Relaxed point defects in NiC2O4 (P21/c)

Each is one defect in a periodic cell, named by the atoms that it adds and removes. Nearby atoms may have rearranged, and its site needn't be the most stable one. Unless it was free, the lattice is the bulk crystal's, which may come from another functional.

One Ni vacancy (C32Ni15O64, net moment 2 μB), relaxed in r2SCAN+U:
111
Lattice="-10.6123 0 -0.006 -15.2146 0 -10.4146 -3.005 -9.9674 5.2013" pbc="T T T"
Ni -20.671 -0.025 -10.365
C -23.318 -0.588 -9.96
C -17.788 -1.227 -9.734
O -24.388 -1.106 -9.737
O -16.673 -1.339 -9.461
O -22.159 -1 -9.477
O -23.508 -3.566 -8.53
O -18.212 -3.63 -8.455
C -24.64 -3.095 -8.293
C -19.347 -3.149 -8.233
Ni -22.045 -2.408 -7.891
Ni -16.672 -2.678 -7.607
C -14.097 -1.879 -7.353
C -19.396 -1.918 -7.315
O -20.507 -1.379 -7.158
O -15.234 -1.456 -7.055
O -23.594 -6.393 -6.932
O -18.298 -6.421 -6.882
O -18.289 -1.503 -6.856
O -13.005 -1.425 -6.901
O -16.637 -3.989 -6.075
O -21.933 -3.942 -6.148
O -19.709 -3.888 -5.882
O -14.413 -3.909 -5.875
O -19.721 -8.873 -5.699
C -20.846 -4.366 -5.667
C -15.521 -4.408 -5.625
Ni -12.904 -4.986 -5.197
Ni -12.912 -0.002 -5.236
Ni -18.222 -4.988 -5.146
C -10.29 -0.616 -4.769
C -20.902 -5.592 -4.742
C -15.585 -5.623 -4.705
C -15.589 -0.611 -4.731
O -11.419 -1.108 -4.571
O -22.024 -6.106 -4.546
O -16.717 -6.09 -4.477
O -16.716 -1.097 -4.502
O -14.484 -6.057 -4.256
O -19.808 -6.023 -4.272
O -9.195 -1.051 -4.305
O -14.491 -1.03 -4.26
O -23.437 -8.575 -3.562
O -12.862 -3.544 -3.557
O -18.121 -3.525 -3.533
O -18.171 -8.485 -3.402
O -21.21 -8.636 -3.348
O -15.898 -3.567 -3.281
O -10.638 -3.61 -3.325
O -15.94 -8.561 -3.241
C -22.333 -8.147 -3.102
C -17.029 -3.086 -3.062
C -11.76 -3.111 -3.098
C -17.071 -8.063 -3.003
Ni -19.704 -7.499 -2.579
Ni -14.434 -7.493 -2.61
Ni -14.403 -2.46 -2.602
Ni -9.134 -2.477 -2.63
C -11.784 -6.917 -2.165
C -11.774 -1.878 -2.181
C -17.096 -6.822 -2.105
C -6.497 -1.859 -2.134
O -12.908 -6.422 -1.948
O -18.223 -6.331 -1.876
O -12.905 -1.385 -1.88
O -7.621 -1.372 -1.946
O -10.673 -1.459 -1.801
O -10.691 -6.483 -1.693
O -15.993 -6.384 -1.651
O -5.403 -1.426 -1.636
O -9.04 -3.919 -0.96
O -19.644 -8.934 -0.917
O -14.322 -8.92 -0.946
O -14.32 -3.934 -0.941
O -17.422 -8.853 -0.656
O -12.096 -8.875 -0.699
O -12.1 -3.904 -0.71
O -6.811 -3.837 -0.702
C -18.544 -9.355 -0.451
C -13.229 -9.353 -0.479
C -13.226 -4.39 -0.492
C -7.939 -4.33 -0.494
Ni -15.914 -4.96 -0.06
Ni -10.606 -9.962 0.023
Ni -10.611 -4.994 -0.026
C -13.291 -5.609 0.437
C -7.992 -5.548 0.423
O -3.722 -1.154 0.499
O -14.429 -6.071 0.667
O -9.1 -6.061 0.657
O -12.2 -6.038 0.906
O -6.88 -5.959 0.888
O -15.832 -8.476 1.644
O -10.51 -8.516 1.663
O -10.523 -3.586 1.716
O -5.216 -3.527 1.659
O -13.605 -8.556 1.873
O -8.283 -8.523 1.872
C -14.718 -8.053 2.088
C -9.422 -8.068 2.122
Ni -6.827 -7.307 2.399
Ni -12.091 -7.518 2.644
C -9.485 -6.846 3.05
C -4.161 -6.834 3.032
O -10.608 -6.366 3.287
O -5.304 -6.373 3.269
O -12.019 -8.85 4.187
O -6.778 -8.781 4.231
O -9.822 -8.859 4.531
C -5.632 -8.836 4.499
C -11.002 -9.318 4.711
